Relaxed surfaces of GdBa15Sc15MnO40 (P1)

Miller indices refer to the conventional cell with roughly a = 11.9 Å, b = 8.0 Å, c = 11.7 Å, alpha = 90.0°, beta = 90.3°, gamma = 90.0°. A slab's termination, or an adsorbate's site, needn't be the most stable one. Unless it was free, the lattice is the bulk crystal's, which may come from another functional.

A (001) slab (15 Ba, 1 Gd, 1 Mn, 40 O and 15 Sc atoms, net moment 2 μB), relaxed in r2SCAN with the first 28 atoms held:
72
Lattice="8.0092 0 0 -0.0038 11.8861 0 0 0 27.5767" pbc="T T F"
Sc 2.005 10.531 12.245
Sc 5.986 10.537 12.243
Ba 0.012 1.386 12.274
Sc 1.999 4.535 12.28
Sc 5.998 4.537 12.28
Ba 3.998 7.394 12.284
Ba 8.001 7.395 12.306
Ba 3.973 1.449 12.351
O 3.999 4.251 12.648
O 7.993 10.139 12.581
O 8.005 4.049 12.726
O 4.004 10.104 12.665
O 1.994 0.031 13.766
O 6.005 0.095 13.784
O 1.776 5.728 14.027
O 6.218 5.725 14.027
O 7.956 2.057 14.806
O 3.993 7.642 14.921
O 8.001 7.913 14.922
O 4.041 1.931 15.037
Gd 0.01 4.327 15.015
Sc 6.006 1.533 15.311
Mn 1.99 1.561 15.268
Ba 3.979 4.64 15.324
Ba 0.022 10.622 15.264
Ba 3.962 10.659 15.279
Sc 1.945 7.396 15.385
Sc 6.043 7.391 15.384
O 1.988 3.435 8.346
O 1.988 9.339 8.363
O 4.067 1.333 9.01
O 7.934 1.318 9.059
O 4.059 7.202 9.089
O 7.928 7.227 9.073
Sc 2.003 1.75 9.332
Ba 0.086 4.489 9.392
Ba 3.892 4.484 9.43
Sc 1.992 7.678 9.364
Ba 0.083 10.442 9.408
Ba 3.908 10.456 9.359
Sc 5.99 1.505 9.558
Sc 5.997 7.42 9.588
O 2.023 11.75 10.671
O 5.957 0.005 10.822
O 5.991 3.059 10.76
O 1.961 5.826 10.792
O 5.975 8.972 10.766
O 6.022 5.988 10.957
O 2.019 2.831 11.059
O 2.015 8.725 11.103
O 6.244 3.443 16.318
O 1.709 3.332 16.502
O 5.94 9.214 16.464
O 2.039 9.075 16.679
O 1.954 0.225 16.761
O 6.04 0.32 16.857
O 1.899 6.247 16.923
O 6.022 6.296 17.009
Sc 1.897 4.614 17.964
Sc 1.988 10.574 17.957
Ba 4.046 1.612 18.115
Sc 6.056 4.364 18.145
Ba 7.944 1.587 18.151
Ba 4.071 7.563 18.18
Sc 5.982 10.298 18.196
O 3.903 4.613 18.314
Ba 7.903 7.557 18.349
O 0.048 10.68 18.487
O 3.926 10.768 18.471
O 0.04 4.804 18.67
O 5.991 2.651 19.077
O 5.942 8.67 19.253

A (001) slab (15 Ba, 1 Gd, 1 Mn, 40 O and 15 Sc atoms, net moment 2 μB), relaxed in r2SCAN with the first 28 atoms held:
72
Lattice="8.0092 0 0 -0.0038 11.8861 0 0 0 27.5864" pbc="T T F"
Sc 2.005 10.531 12.245
Sc 5.986 10.537 12.244
Ba 0.012 1.386 12.275
Sc 1.999 4.535 12.281
Sc 5.998 4.537 12.281
Ba 3.998 7.394 12.285
Ba 8.001 7.395 12.307
Ba 3.973 1.449 12.352
O 3.999 4.251 12.649
O 7.993 10.139 12.581
O 8.005 4.049 12.727
O 4.004 10.104 12.666
O 1.994 0.031 13.767
O 6.005 0.095 13.785
O 1.776 5.728 14.028
O 6.218 5.725 14.028
O 7.956 2.057 14.807
O 3.993 7.642 14.922
O 8.001 7.913 14.923
O 4.041 1.931 15.038
Gd 0.01 4.327 15.016
Sc 6.006 1.533 15.312
Mn 1.99 1.561 15.269
Ba 3.979 4.64 15.325
Ba 0.022 10.622 15.265
Ba 3.962 10.659 15.28
Sc 1.945 7.396 15.386
Sc 6.043 7.391 15.385
O 6.008 3.433 8.361
O 6.005 9.336 8.358
O 3.932 1.328 9.012
O 0.06 1.314 9.062
O 0.064 7.225 9.072
O 3.936 7.2 9.088
Sc 5.993 1.746 9.349
Ba 4.103 4.482 9.434
Ba 7.912 4.486 9.394
Sc 6.002 7.678 9.362
Ba 4.084 10.449 9.362
Ba 7.908 10.437 9.411
Sc 2.007 1.499 9.55
Sc 1.996 7.413 9.586
O 5.968 11.75 10.678
O 2.007 3.051 10.759
O 6.035 5.828 10.794
O 2.017 8.958 10.771
O 2.037 11.88 10.808
O 1.972 5.982 10.955
O 5.976 2.82 11.08
O 5.978 8.737 11.097
O 1.709 3.478 16.356
O 6.244 3.303 16.484
O 2.046 9.211 16.458
O 5.949 9.066 16.685
O 6.047 0.224 16.759
O 1.969 0.297 16.878
O 6.084 6.231 16.912
O 1.958 6.311 17.017
Sc 6.076 4.605 17.959
Sc 5.998 10.546 17.965
Ba 0.115 1.58 18.124
Ba 3.874 1.604 18.103
Sc 1.916 4.387 18.161
Ba 3.913 7.559 18.192
Sc 2.005 10.308 18.185
O 4.08 4.634 18.312
Ba 0.077 7.562 18.355
O 4.074 10.749 18.474
O 7.928 10.661 18.483
O 7.922 4.815 18.673
O 1.995 2.683 19.12
O 2.04 8.673 19.246

A (101) slab (30 Ba, 2 Gd, 2 Mn, 80 O and 30 Sc atoms, net moment 6 μB), relaxed in r2SCAN with the first 75 atoms held:
144
Lattice="8.0092 0 0 -0.0096 16.7404 0 0 0 32.6275" pbc="T T F"
Ba 3.995 8.229 12.11
Ba 8.001 8.288 12.125
Gd 0.014 3.656 12.184
Ba 3.983 4.096 12.186
O 1.962 6.433 12.209
O 6.028 6.415 12.214
O 2.013 10.297 12.215
O 5.979 10.285 12.214
O 2.02 14.249 12.219
O 5.967 14.257 12.22
Ba 3.994 12.291 12.257
Ba 8 12.289 12.289
Ba 0.006 16.378 12.286
Ba 3.967 16.476 12.297
O 7.959 1.889 13.624
O 4.045 1.961 13.877
O 1.723 4.015 13.864
O 6.239 3.973 13.877
Sc 1.92 5.937 14.216
Sc 6.062 5.92 14.225
Sc 2.002 14.399 14.183
Sc 5.984 14.403 14.178
Mn 1.994 1.857 14.301
O 3.997 6.322 14.253
O 7.992 6.65 14.295
O 7.999 9.849 14.334
Sc 1.999 10.35 14.305
Sc 5.991 10.351 14.307
O 1.989 16.454 14.299
O 5.999 16.512 14.267
Sc 6.01 1.867 14.352
O 3.997 9.727 14.362
O 2.029 12.298 14.509
O 5.96 12.302 14.495
O 7.991 14.354 14.698
O 4.002 14.389 14.783
Ba 3.96 3.945 16.22
O 1.978 2.06 16.338
O 6.033 2.052 16.312
Ba 0.026 3.934 16.255
O 1.976 5.988 16.344
O 6.015 5.988 16.342
Ba 0.02 16.578 16.276
Ba 3.96 16.615 16.261
Ba 3.996 7.993 16.435
O 1.971 10.115 16.449
O 6.021 10.12 16.447
Ba 3.996 12.187 16.407
Ba 7.999 12.202 16.423
Ba 7.999 8.047 16.466
O 7.999 14.404 17.928
O 3.991 14.209 18.117
O 2.025 16.456 18.235
O 5.958 16.456 18.236
Sc 2.004 1.685 18.385
Sc 5.998 1.674 18.41
O 4.01 2.248 18.398
O 7.998 2.217 18.441
O 3.994 5.509 18.426
Sc 1.998 6.078 18.44
Sc 5.993 6.079 18.438
Sc 1.997 10.142 18.405
Sc 5.996 10.144 18.404
O 8.002 5.525 18.474
O 2.011 8.047 18.596
O 5.981 8.049 18.599
Sc 1.943 14.359 18.621
Sc 6.041 14.354 18.623
O 1.773 12.217 18.818
O 6.216 12.215 18.82
O 3.997 10.197 18.867
O -0.006 10.107 19.064
Ba 3.99 16.48 20.43
Ba 7.995 16.54 20.445
Gd 0.008 11.908 20.505
Ba 3.883 12.652 7.92
Ba 0.057 12.677 7.953
O 1.914 10.955 8.135
O 1.995 14.433 8.07
O 5.96 14.474 8.086
Ba 4.022 0.003 8.235
O 1.785 1.777 8.175
O 6.221 1.77 8.176
Ba 0.087 8.379 8.199
Ba 0.008 3.734 8.299
Ba 7.993 16.545 8.263
O 0.036 6.113 9.262
O 6.154 8.205 9.923
O 1.886 8.271 9.917
O 7.81 10.729 9.91
Sc 2.103 10.241 9.952
O 4.103 10.858 9.991
Sc 2.027 1.943 10.081
Sc 5.988 1.942 10.084
O 4.007 6.005 10.081
O 3.977 13.993 10.144
Sc 2.012 14.585 10.132
Sc 5.963 14.58 10.112
Sc 5.948 10.113 10.245
O -0.008 14.045 10.155
Sc 2.014 6.102 10.262
Sc 5.997 6.083 10.267
O 2.029 16.546 10.274
O 5.958 16.548 10.288
O 1.69 3.992 10.54
O 6.332 3.989 10.538
O 4.008 1.871 10.562
O 0.005 1.834 10.723
Ba 4.003 12.267 20.511
O 6.039 14.722 20.548
O 2.061 1.767 20.557
O 5.93 1.756 20.559
Ba 3.992 3.901 20.555
O 2.085 5.821 20.585
O 5.91 5.764 20.563
Ba 7.994 7.936 20.638
Ba 3.989 8.039 20.551
O 1.945 14.674 20.552
Ba 7.995 3.994 20.716
O 6.224 12.165 21.95
O 0.088 10.151 21.96
O 1.821 12.083 22.007
Mn 1.972 10.148 22.265
O 3.867 10.191 22.258
O 5.871 8.109 22.385
Sc 1.947 14.008 22.441
Sc 6.069 14.043 22.437
Sc 6.02 1.944 22.521
Sc 1.96 1.955 22.513
Sc 6.011 6.088 22.547
O 2.049 8.226 22.465
Sc 1.958 6.091 22.556
O 3.992 14.42 22.599
O 7.997 1.471 22.664
O 7.998 5.97 22.686
O 0.011 14.587 22.695
O 2.122 3.885 22.79
O 5.85 3.863 22.806
Sc 6.109 10.186 22.806
O 3.986 1.597 23.001
O 3.969 6.065 23.427
Ba 3.924 8.581 24.412
Ba 3.986 3.848 24.465
O 5.765 10.056 24.608

A (010) slab (30 Ba, 2 Gd, 2 Mn, 80 O and 30 Sc atoms, net moment 4 μB), relaxed in r2SCAN with the first 70 atoms held:
144
Lattice="11.7182 0 0 -0.0702 11.8859 0 0 0 29.8918" pbc="T T F"
O 4.667 1.18 11.937
Ba 7.321 1.582 11.944
O 10.486 1.812 11.936
O 1.096 4.052 11.945
Ba 4.388 4.307 11.943
Ba 10.196 4.554 11.943
O 7.056 4.754 11.942
O 4.775 6.999 11.933
Ba 7.3 7.535 11.941
O 10.595 7.902 11.947
O 0.946 9.907 11.897
O 6.95 10.739 11.943
Ba 1.454 1.344 11.976
Gd 1.168 7.638 11.962
Ba 4.254 10.307 11.975
Ba 10.128 10.563 11.962
O 0.187 6.231 13.727
O 2.613 8.567 13.672
O 11.681 0.041 13.944
Sc 1.556 4.572 13.898
O 3.14 5.684 13.912
O 8.743 6.055 13.923
Sc 4.215 7.45 13.87
Sc 10.151 7.414 13.95
O 5.763 8.912 13.926
Sc 7.314 10.324 13.948
Mn 1.403 10.406 13.941
O 2.993 11.697 13.926
O 8.651 0.141 13.974
Sc 10.151 1.418 13.957
Sc 4.252 1.519 13.951
O 2.759 2.811 13.981
O 5.865 2.944 13.965
O 8.904 3.139 13.983
Sc 7.387 4.379 13.952
O 8.811 9.036 13.963
Ba 1.467 1.309 15.916
Ba 7.298 1.56 15.947
O 1.092 4.324 15.946
Ba 4.333 4.34 15.946
Ba 10.172 4.556 15.95
O 6.987 4.862 15.948
O 4.512 7.203 15.947
Ba 1.477 7.328 15.931
Ba 7.238 7.553 15.947
O 10.517 7.701 15.949
Ba 4.235 10.276 15.909
Ba 10.204 10.502 15.923
O 6.902 10.718 15.944
O 4.657 1.129 15.958
O 10.569 1.848 15.956
O 1.174 10.035 15.992
O 8.655 0.138 17.921
Sc 10.148 1.413 17.939
Sc 4.26 1.545 17.946
O 2.757 2.813 17.915
O 5.854 2.954 17.931
O 8.894 3.128 17.913
Sc 7.386 4.381 17.944
Sc 10.15 7.413 17.949
O 8.813 9.038 17.933
Sc 7.311 10.323 17.944
Sc 1.552 4.578 17.996
O 3.129 5.702 17.978
O 8.744 6.052 17.973
Sc 4.208 7.469 18.012
O 5.76 8.912 17.965
Sc 1.444 10.436 17.957
O 2.966 11.686 17.981
O 11.627 11.865 17.955
Ba 7.235 1.399 7.934
O 10.484 1.782 7.916
Ba 10.143 4.391 7.881
Ba 4.502 4.497 7.947
Ba 4.395 10.37 7.949
O 4.709 1.067 7.976
Ba 1.323 1.549 7.992
O 6.999 4.897 8.005
O 4.627 7.146 7.991
Ba 1.368 7.383 7.989
Ba 7.198 7.477 7.998
O 10.517 7.706 7.97
O 1.093 9.964 8.013
Ba 10.267 10.358 7.95
O 6.939 10.696 7.962
O 0.892 4.164 8.156
O 0.001 0.003 9.873
O 8.6 0.177 9.883
Sc 10.126 1.411 9.898
Sc 4.266 1.531 9.905
O 2.721 2.759 9.865
O 5.86 2.95 9.852
O 8.946 3.151 9.863
Sc 7.409 4.378 9.929
O 3.22 5.629 9.877
O 8.733 6.063 9.948
Sc 10.165 7.401 9.921
O 5.763 8.922 9.92
O 8.874 9.074 9.888
Sc 7.336 10.32 9.929
Sc 1.464 10.425 9.926
O 3.025 11.627 9.914
Sc 1.564 4.57 10.01
Sc 4.214 7.451 9.983
O 2.56 8.559 10.119
O 0.279 6.319 10.152
O 0.195 6.255 18.13
O 2.593 8.602 18.188
O 0.839 9.868 19.83
O 1.085 4.165 19.948
O 4.622 1.334 19.978
Ba 7.298 1.525 20.045
O 10.411 1.681 19.973
Ba 4.433 4.379 20.038
Ba 10.18 4.489 20.024
O 7.125 4.597 19.994
O 4.758 7.11 19.957
Ba 7.293 7.473 20.022
Gd 1.165 7.671 20.029
O 10.533 7.76 19.99
Ba 10.114 10.487 20.019
O 6.983 10.615 19.978
Ba 1.415 1.432 20.078
Ba 4.281 10.436 20.067
O 2.563 8.831 21.563
Sc 1.605 4.763 21.795
O 3.087 5.954 21.789
Sc 4.12 7.684 21.766
O 3.101 0.011 21.889
Sc 10.06 1.206 21.917
Sc 4.154 1.723 21.921
O 2.706 3.025 21.9
Sc 7.502 4.182 21.945
O 8.663 5.928 21.901
O 0.119 6.221 21.85
Sc 10.057 7.263 21.895
O 8.844 8.9 21.896
Sc 7.373 10.159 21.908
Mn 1.469 10.611 21.861
O 8.534 0.008 21.97
O 11.695 0.009 21.956
O 9.01 2.983 21.976
O 5.722 8.946 22.047
O 5.866 2.963 22.084

A (10-1) slab (30 Ba, 2 Gd, 2 Mn, 80 O and 30 Sc atoms, net moment 6 μB), relaxed in r2SCAN with the first 72 atoms held:
144
Lattice="8.0092 0 0 0.0021 16.6418 0 0 0 32.5221" pbc="T T F"
O 8.007 8.306 12.165
Sc 2.008 12.58 12.428
Sc 6.002 12.555 12.418
Mn 1.996 0.024 12.542
O 0.002 3.581 12.489
Sc 2.005 4.24 12.515
Sc 6.004 4.241 12.517
O 1.979 6.196 12.46
O 6.029 6.198 12.466
O 4.047 0.449 12.64
O 7.961 0.701 12.564
O 4.005 3.779 12.576
O 2.021 10.432 12.582
O 5.987 10.433 12.57
Sc 6.014 16.616 12.553
Sc 2.007 8.343 12.665
Sc 5.999 8.341 12.666
O 1.982 14.632 12.774
O 6.037 14.658 12.765
O 8.002 12.531 12.961
O 4.014 12.575 12.991
Gd 0.016 2.166 14.31
Ba 4.004 6.267 14.531
Ba 8.007 6.252 14.547
O 1.781 3.857 14.596
O 6.224 3.855 14.594
O 2.037 8.166 14.616
O 5.968 8.181 14.619
Ba 4.002 10.418 14.576
Ba 8.008 10.386 14.575
Ba 0.03 14.742 14.647
O 1.725 0.492 14.693
O 6.241 0.479 14.652
Ba 3.965 14.777 14.657
Ba 3.985 2.171 14.751
O 8.006 12.546 16.269
O 3.998 12.594 16.253
O 2.028 10.485 16.534
O 5.975 10.483 16.541
Sc 1.922 0.168 16.62
Sc 6.064 0.158 16.604
O 3.999 4.586 16.578
Sc 1.951 4.085 16.734
Sc 6.049 4.083 16.73
O 4.01 7.923 16.71
O 7.998 8.007 16.674
Sc 2.01 8.523 16.712
Sc 5.992 8.528 16.715
O 1.98 14.682 16.702
O 6.019 14.684 16.702
O 8.007 4.778 16.77
Sc 2.002 12.588 16.821
Sc 5.998 12.589 16.822
O 4 0.136 17.006
O 1.964 2.181 17.088
O 6.031 2.176 17.07
O 7.994 0.098 17.334
Ba 0.014 10.448 18.663
Ba 4 14.619 18.707
O 2.033 4.5 18.826
O 5.966 4.499 18.826
O 1.997 8.436 18.768
O 6.007 8.468 18.826
Ba 3.975 10.438 18.762
O 2.016 12.46 18.793
O 5.985 12.456 18.795
Ba 8.003 14.59 18.763
Ba 3.997 2.306 18.882
Ba 8.003 2.292 18.942
Ba 0.028 6.461 18.92
Ba 3.968 6.477 18.957
O 3.999 0.076 20.412
O 4.019 16.26 8.242
O 7.997 16.502 8.242
Sc 2.06 0.282 8.332
O 2.282 2.217 8.287
O 5.72 2.215 8.307
O 0.002 12.742 8.3
O 4.003 12.664 8.297
Sc 5.95 0.289 8.365
O 8.007 4.143 8.4
O 2.172 6.222 8.443
Sc 2.028 8.225 8.363
Sc 5.981 8.227 8.37
Sc 1.881 4.187 8.454
Sc 6.124 4.183 8.47
O 5.841 6.223 8.461
Sc 2.001 12.203 8.457
Sc 6.009 12.21 8.464
O 1.973 10.258 8.648
O 6.037 10.262 8.658
O 0.002 8.192 8.917
O 4.004 8.318 8.959
O 2.009 0 10.319
Ba 0.024 2.027 10.269
Ba 0.032 14.699 10.345
O 6.002 0.029 10.405
Ba 3.978 2.03 10.433
O 2.086 4.064 10.427
O 5.923 4.056 10.438
Ba 0 6.112 10.441
O 2.003 12.654 10.429
O 6.007 12.664 10.431
Ba 3.973 14.7 10.423
Ba 4.003 6.148 10.488
Ba 0.004 10.453 10.521
Ba 4.001 10.474 10.509
O 4.004 8.278 12.117
O 7.994 0.088 20.651
Sc 5.997 4.352 20.784
O 0.077 8.902 20.793
O 8.002 11.951 20.762
O 6.014 14.628 20.845
O 2.01 2.205 20.913
Sc 1.992 4.365 20.94
Sc 5.998 8.411 20.935
Mn 1.971 8.548 20.857
O 3.915 8.743 20.926
Sc 2.005 12.638 20.901
Sc 5.996 12.66 20.899
O 1.979 14.609 20.914
O 1.959 6.519 21.029
O 4.005 12.136 20.959
Sc 2.007 0.132 21.08
Sc 5.986 0.158 21.125
O 5.978 2.251 21.078
O 4.042 4.41 21.212
O 7.956 4.359 21.187
O 6.025 6.476 21.271
Gd 0.023 10.597 22.559
O 1.826 8.956 22.708
Ba 3.802 6.384 22.842
O 6.206 9.269 22.753
Ba 4.004 14.761 22.848
Ba 0.13 2.34 22.861
Ba 3.878 2.329 22.894
Ba 0.158 6.462 22.861
O 1.742 12.217 22.879
O 6.311 12.39 22.886
Ba 7.952 14.587 22.868
O 2.141 0.073 23.013
Ba 3.981 10.568 23.042
O 5.886 16.521 23.035
O 1.991 4.353 23.099

A (11-1) slab (30 Ba, 2 Gd, 2 Mn, 80 O and 30 Sc atoms, net moment 4 μB), relaxed in r2SCAN with the first 58 atoms held:
144
Lattice="14.1905 0 0 -4.5731 13.5814 0 0 0 27.5707" pbc="T T F"
O 10.51 0.231 12.059
O 8.111 7.059 12.102
Ba 7.992 2.021 12.184
Sc -0.246 5.431 12.206
Ba 10.256 5.362 12.233
Ba 5.683 8.741 12.23
Ba 8.087 12.148 12.191
Sc -2.494 12.227 12.196
O 3.183 0.494 12.317
Sc 4.36 2.057 12.298
Ba 0.873 2.187 12.314
O 12.675 3.764 12.304
Mn 6.808 5.49 12.273
Sc 2.035 8.792 12.276
Ba -1.442 8.938 12.316
O 10.447 10.551 12.263
Ba 0.932 12.344 12.349
Sc 4.645 12.391 12.307
Sc 11.421 2.059 12.406
Ba 3.22 5.6 12.398
O 0.793 7.276 12.384
Sc 9.108 8.868 12.359
O 12.974 1.032 13.296
O 10.574 7.835 13.42
O 5.791 1.609 13.701
O 7.776 4.283 13.688
O 7.892 9.579 13.744
O 0.986 9.96 13.707
O 5.371 11.025 13.695
O 3.262 3.105 13.754
O 5.563 6.406 13.758
O 3.443 8.433 13.755
O 10.184 2.542 13.883
O 3.615 13.399 13.911
O 0.585 4.895 14.04
O -1.697 11.742 14.069
O 8.168 12.225 14.897
O 10.378 5.421 15.038
Sc 2.018 3.829 15.107
Ba 7.918 7.139 15.052
O -1.513 8.971 15.137
Sc -0.242 10.633 15.08
Ba 10.301 10.562 15.126
Sc 6.853 10.825 15.131
Sc 6.616 0.457 15.187
Sc 13.606 0.499 15.189
Ba 3.083 0.585 15.247
O 0.724 2.179 15.174
Ba 12.568 3.767 15.185
Sc 9.109 3.922 15.168
Ba 5.518 3.984 15.192
Sc 4.308 7.189 15.189
Ba 0.835 7.364 15.212
Ba 3.208 10.75 15.231
O 0.896 12.454 15.24
O 3.078 5.655 15.324
Sc 11.369 7.297 15.254
Gd 10.013 0.594 15.408
Ba 0.581 7.605 7.237
O 2.792 8.19 8.045
O -1.095 6.153 8.135
O 3.654 3.259 8.269
O -3.357 12.905 8.264
Ba 3.217 0.508 8.656
O 1.024 12.356 8.832
O 7.995 1.758 8.857
O 9.861 5.049 8.936
O 5.786 8.893 8.887
O -0.907 9.042 8.897
Sc 4.259 7.601 9.201
O 7.962 12.139 9.185
Ba 3.298 10.548 9.28
Sc -0.088 0.27 9.446
Ba 8.193 7.047 9.426
Sc -2.026 7.336 9.389
Ba 10.399 10.66 9.446
Ba 10.487 0.329 9.45
Sc 6.726 0.369 9.525
O 1.206 1.966 9.499
Sc 8.87 3.548 9.521
Ba 12.489 3.965 9.499
Sc 6.842 10.503 9.539
Sc 2.171 3.608 9.562
Gd 5.315 3.753 9.569
Sc -0.018 10.709 9.559
O 10.402 8.121 9.783
O 12.533 1.449 9.946
O 4.918 5.865 9.908
O 5.588 1.555 10.616
O 7.39 4.388 10.622
O 8.044 9.611 10.734
O 5.43 11.288 10.681
O 0.979 4.648 10.84
O -1.321 11.452 10.784
O 10.141 2.869 10.854
O 3.517 8.383 10.884
O 1.306 10.187 10.887
O 3.162 12.98 10.914
O 3.636 3.467 10.99
O -1.706 6.441 11.163
O -3.968 13.18 11.203
O -1.339 6.331 16.248
O -3.732 13.115 16.293
O 12.158 1.07 16.402
O 9.666 2.446 16.524
O 7.72 4.549 16.529
O 10.127 8.177 16.494
O 5.658 11.961 16.456
O 3.66 8.616 16.558
O 8.015 0.063 16.671
O 5.628 1.496 16.694
O 7.508 9.709 16.748
O 2.981 3.119 16.796
O 5.683 6.641 16.769
O 0.853 9.674 16.908
O -1.374 11.466 17.071
Sc 8.983 8.997 17.835
Mn 11.161 2.065 17.942
Sc 4.304 2.281 17.914
Ba -1.651 9.012 17.887
Ba 0.709 12.423 17.898
Sc 4.498 12.571 17.911
O 12.341 3.589 17.981
O 0.768 5.013 18.002
Sc 2.488 9.266 18.05
Sc -2.882 12.567 18.015
Ba 0.619 2.296 18.053
Sc 6.934 5.421 18.102
Sc -1.142 5.461 18.066
Ba 8.021 12.497 18.117
Ba 3.159 5.635 18.187
O 10.132 10.596 18.235
O 3.273 0.564 18.301
Ba 7.87 2.357 18.319
O 5.395 3.963 18.401
Ba 5.581 8.644 18.354
O 3.252 11.089 18.409
O 10.199 0.444 18.655
O 7.972 7.463 18.728
O -4.238 13.571 19.044
O -2.124 6.755 19.188
O 3.162 7.943 19.247
O 8.177 4.572 19.381
Ba 9.83 6.132 20.05

A (111) slab (30 Ba, 2 Gd, 2 Mn, 80 O and 30 Sc atoms, net moment 6 μB), relaxed in r2SCAN with the first 58 atoms held:
144
Lattice="14.1971 0 0 4.4616 13.6184 0 0 0 27.3982" pbc="T T F"
O 12.815 4.276 12.14
Ba 15.458 6.199 12.124
O 15.268 11.26 12.133
Sc 7.252 2.862 12.228
O 10.732 7.951 12.244
Ba 13.111 9.524 12.157
Sc 9.462 9.636 12.17
Sc 16.519 9.733 12.215
Ba 17.763 12.939 12.197
Sc 14.251 2.909 12.256
Ba 3.72 2.981 12.301
Gd 10.631 3.106 12.252
Sc 4.91 6.184 12.251
Sc 11.999 6.281 12.304
Ba 8.354 6.418 12.322
Ba 5.988 9.753 12.311
Sc 7.178 12.984 12.263
Ba 10.603 13.175 12.283
Sc 14.321 13.162 12.341
O 8.826 1.437 12.354
O 6.138 4.641 12.37
O 8.44 11.488 12.372
O 10.484 5.173 13.204
O 12.783 12.247 13.466
O 11.16 0.072 13.674
O 13.626 1.567 13.695
O 1.361 3.76 13.69
O 3.444 5.836 13.679
O 13.242 6.943 13.68
O 5.941 7.311 13.725
O 15.721 8.472 13.67
O 3.646 10.528 13.716
O 5.769 12.595 13.728
O 3.821 0.439 13.769
O 6.426 2.206 13.989
O 8.606 9.085 13.976
O 10.86 2.83 14.648
Sc 12.072 1.333 15.035
O 13.048 9.676 14.967
Ba 8.648 1.15 15.113
Sc 4.995 1.249 15.108
Sc 2.654 4.572 15.128
Ba 13.172 4.58 15.084
Mn 9.709 4.659 15.146
O 8.459 6.401 15.146
Ba 10.801 7.921 15.099
Sc 7.189 8.019 15.075
Sc 14.272 8.143 15.11
Ba 15.46 11.369 15.07
Ba 1.51 1.336 15.205
O 3.9 3.042 15.232
Ba 6.182 4.747 15.183
Ba 3.711 8.125 15.173
Sc 4.909 11.366 15.156
Ba 8.361 11.556 15.177
O 6.144 9.854 15.32
Sc 12.007 11.515 15.294
O 10.78 13.268 15.556
O 3.463 0.105 8.273
O 8.212 3.419 8.348
O 5.642 6.9 8.272
O 10.507 10.339 8.362
O 10.976 5.579 8.804
Ba 8.264 11.308 8.85
Ba 6.053 4.531 8.919
O 5.889 9.864 8.946
O 17.718 13.009 8.909
O 3.699 3.05 9.034
O 15.426 6.191 9.102
Ba 3.674 7.974 9.14
Ba 1.472 1.118 9.167
Ba 13.015 4.554 9.302
Ba 10.719 8.022 9.32
Sc 9.368 4.586 9.358
O 13.418 9.244 9.387
Sc 4.633 1.081 9.465
Sc 2.511 4.565 9.539
Sc 6.86 7.862 9.458
Ba 15.262 11.271 9.484
Sc 4.752 11.395 9.488
Ba 8.468 1.25 9.552
O 8.178 6.274 9.63
Mn 14.378 7.748 9.619
Sc 11.511 11.446 9.596
O 10.43 13.128 9.632
Sc 12.167 1.081 9.668
O 11.031 2.779 9.861
O 13.213 12.32 10.273
O 13.068 6.814 10.671
O 3.584 10.406 10.733
O 11.044 0.068 10.769
O 13.616 1.631 10.826
O 6.167 2.075 10.821
O 1.362 3.608 10.794
O 3.617 5.548 10.788
O 15.678 8.556 10.763
O 8.271 8.958 10.762
O 5.894 12.343 10.767
O 3.377 0.823 11.032
O 5.558 7.627 11.008
O 8.815 3.949 11.34
O 10.976 10.674 11.367
O 10.559 10.397 16.261
O 8.306 3.535 16.404
O 13.615 6.794 16.544
O 11.252 0.132 16.63
O 13.229 2.098 16.683
O 1.343 4.08 16.689
O 10.972 5.284 16.652
O 3.547 5.742 16.685
O 15.512 8.818 16.736
O 17.724 10.888 16.682
O 13.2 12.097 16.71
O 5.741 12.609 16.702
O 3.819 0.699 16.767
O 6.167 7.405 16.802
Sc 14.426 3.03 17.915
Sc 12.257 6.142 17.862
Sc 4.9 6.515 17.899
Sc 14.469 12.95 17.915
Sc 7.103 13.357 17.934
Gd 11.184 13.413 17.895
Ba 10.616 2.922 17.971
Ba 3.862 2.99 18.015
Ba 8.721 6.44 18.021
Sc 16.715 9.811 17.961
O 8.254 11.722 18.019
Ba 15.632 6.403 18.052
Ba 6.203 9.858 18.083
Sc 9.697 10.358 18.124
Ba 17.899 13.211 18.09
O 8.752 0.812 18.24
Sc 7.386 3.33 18.228
O 5.943 4.811 18.21
Ba 12.979 9.773 18.171
O 6.025 1.824 18.298
O 8.421 8.889 18.261
O 1.455 1.47 18.428
O 11.423 7.794 18.363
O 3.663 8.125 18.453
O 13.406 4.613 18.648
O 15.469 11.295 18.589
O 11.204 11.456 18.93
O 8.882 4.076 19.186
